Relaxed crystal structures

SrTaO2N (P4/mbm), relaxed in r2SCAN:
{"group": "P4/mbm", "cell": {"a": 5.63, "c": 4.096}, "sites": [["Sr", "2c", 0, 0.5, 0.5], ["Ta", "2a", 0, 0, 0], ["O", "4g", 0.2063, 0.7063, 0], ["N", "2b", 0, 0, 0.5]]}

SrTaO2N (Imma), relaxed in r2SCAN:
{"group": "Imma", "cell": {"a": 5.677, "b": 8.11, "c": 5.691}, "sites": [["Sr", "4e", 0, 0.25, 0.4972], ["Ta", "4a", 0, 0, 0], ["N", "4e", 0, 0.25, 0.9666], ["O", "8g", 0.25, 0.0181, 0.25]]}
